Relaxed surfaces of V2CH (R-3m)

Miller indices refer to the conventional cell with roughly a = 2.9 Å, c = 13.9 Å. A slab's termination, or an adsorbate's site, needn't be the most stable one. Unless it was free, the lattice is the bulk crystal's, which may come from another functional.

A (0001) slab (3 C, 3 H and 6 V atoms), relaxed in r2SCAN with the first 4 atoms held:
12
Lattice="2.8909 0 0 -1.4455 2.5036 0 0 0 27.237" pbc="T T F"
V 0 1.669 11.904
C 1.445 0.835 13.021
V 0 0 14.139
H 0 1.669 15.333
V 0 0 7.339
C 0 1.669 8.371
V 1.445 0.835 9.522
H 0 0 10.712
V 1.445 0.835 16.54
C 0 0 17.642
V 0 1.669 18.756
H 1.445 0.835 19.715

A (0001) slab (6 C, 6 H and 12 V atoms), relaxed in r2SCAN:
24
Lattice="2.8909 0 0 0 5.0072 0 0 0 28.4313" pbc="T T F"
H 0 0.001 7.532
V 0 1.661 8.515
V 1.445 4.187 8.504
C 1.445 0.839 9.582
C 0 3.335 9.587
V 1.445 2.513 10.7
V 0 4.998 10.718
H 0 1.668 11.914
H 1.445 4.174 11.903
V 1.445 0.835 13.097
V 0 3.338 13.097
C 0 0 14.216
C 1.445 2.504 14.216
V 0 1.669 15.334
V 1.445 4.172 15.334
H 1.445 0.833 16.528
H 0 3.339 16.517
V 0 0.009 17.713
V 1.445 2.494 17.731
C 0 1.672 18.844
C 1.445 4.169 18.849
V 1.445 0.82 19.927
V 0 3.346 19.916
H 0 5.006 20.899

A (10-14) slab (7 C, 7 H and 14 V atoms), relaxed in r2SCAN:
28
Lattice="2.8909 0 0 0 5.7028 0 0 0 26.7842" pbc="T T F"
C 1.445 4.237 7.148
H 1.445 1.401 7.236
V 0 2.884 7.427
V 0 5.582 7.385
C 0 0.003 9.335
H 0 2.845 9.341
V 1.445 4.295 9.311
V 1.445 1.412 9.366
V 0 0.058 11.322
H 1.445 4.313 11.324
C 1.445 1.464 11.369
V 0 2.86 11.384
H 0 0.08 13.392
V 1.445 1.534 13.356
C 0 2.931 13.392
V 1.445 4.328 13.428
V 0 3.002 15.4
C 1.445 4.398 15.416
V 0 0.101 15.462
H 1.445 1.549 15.46
C 0 0.156 17.45
H 0 3.017 17.444
V 1.445 4.45 17.418
V 1.445 1.567 17.473
V 0 0.28 19.399
V 0 2.978 19.357
H 1.445 4.461 19.548
C 1.445 1.625 19.636

A (10-17) slab (14 C, 14 H and 28 V atoms), relaxed in r2SCAN:
56
Lattice="2.8909 0 0 0 14.9003 0 0 0 25.4366" pbc="T T F"
H 0 3.962 7.417
V 1.445 2.747 7.835
V 0 10.174 7.819
C 0 1.395 7.961
C 1.445 8.855 7.952
V 1.445 0.196 8.581
V 0 7.641 8.61
H 1.445 6.25 8.765
H 0 13.7 8.764
V 0 4.914 9.226
V 1.445 12.371 9.237
C 1.445 3.549 9.605
C 0 11.013 9.565
V 0 2.166 9.982
V 1.445 9.63 9.988
H 1.445 0.775 10.415
H 0 8.231 10.421
V 1.445 6.834 10.818
V 0 14.307 10.821
C 1.445 12.935 11.144
C 0 5.475 11.158
V 1.445 4.122 11.504
V 0 11.578 11.49
H 0 2.737 11.916
H 1.445 10.192 11.903
V 1.445 1.363 12.38
V 0 8.81 12.379
C 0 0 12.718
C 1.445 7.45 12.718
V 0 6.09 13.058
V 1.445 13.537 13.056
H 1.445 4.708 13.534
H 0 12.163 13.52
V 0 3.322 13.947
V 1.445 10.779 13.932
C 1.445 1.965 14.292
C 0 9.426 14.279
V 0 0.593 14.615
V 1.445 8.066 14.619
H 0 6.669 15.015
H 1.445 14.126 15.022
V 1.445 5.27 15.449
V 0 12.735 15.454
C 1.445 11.352 15.831
C 0 3.887 15.872
V 1.445 2.53 16.199
V 0 9.986 16.21
H 0 1.2 16.673
H 1.445 8.651 16.671
V 0 7.259 16.826
V 1.445 14.705 16.855
C 1.445 6.046 17.484
C 0 13.505 17.476
V 0 4.727 17.618
V 1.445 12.153 17.602
H 0 10.939 18.02

A (1 0 -1 10) slab (9 C, 9 H and 18 V atoms), relaxed in r2SCAN:
36
Lattice="2.8909 0 0 0 9.5406 0 0 0 25.4129" pbc="T T F"
V 0 4.855 7.452
C 1.445 3.568 7.782
H 0 8.332 8.02
V 1.445 7.17 8.522
V 0 2.476 8.621
H 1.445 1.138 9.011
C 0 5.914 9.08
V 1.445 4.637 9.674
V 0 9.437 9.657
C 1.445 8.147 10.236
H 0 3.341 10.318
V 0 6.863 10.839
V 1.445 2.052 10.938
C 0 0.762 11.487
H 1.445 5.541 11.493
V 1.445 9.031 12.037
V 0 4.254 12.151
C 1.445 2.971 12.706
H 0 7.741 12.706
V 0 1.688 13.262
V 1.445 6.451 13.375
H 1.445 0.401 13.92
C 0 5.179 13.926
V 1.445 3.889 14.475
V 0 8.619 14.574
H 0 2.601 15.095
C 1.445 7.336 15.177
V 1.445 1.304 15.739
V 0 6.045 15.756
C 0 0.028 16.332
H 1.445 4.803 16.402
V 0 3.466 16.791
V 1.445 8.312 16.891
H 0 7.151 17.393
C 1.445 2.374 17.631
V 0 1.087 17.961
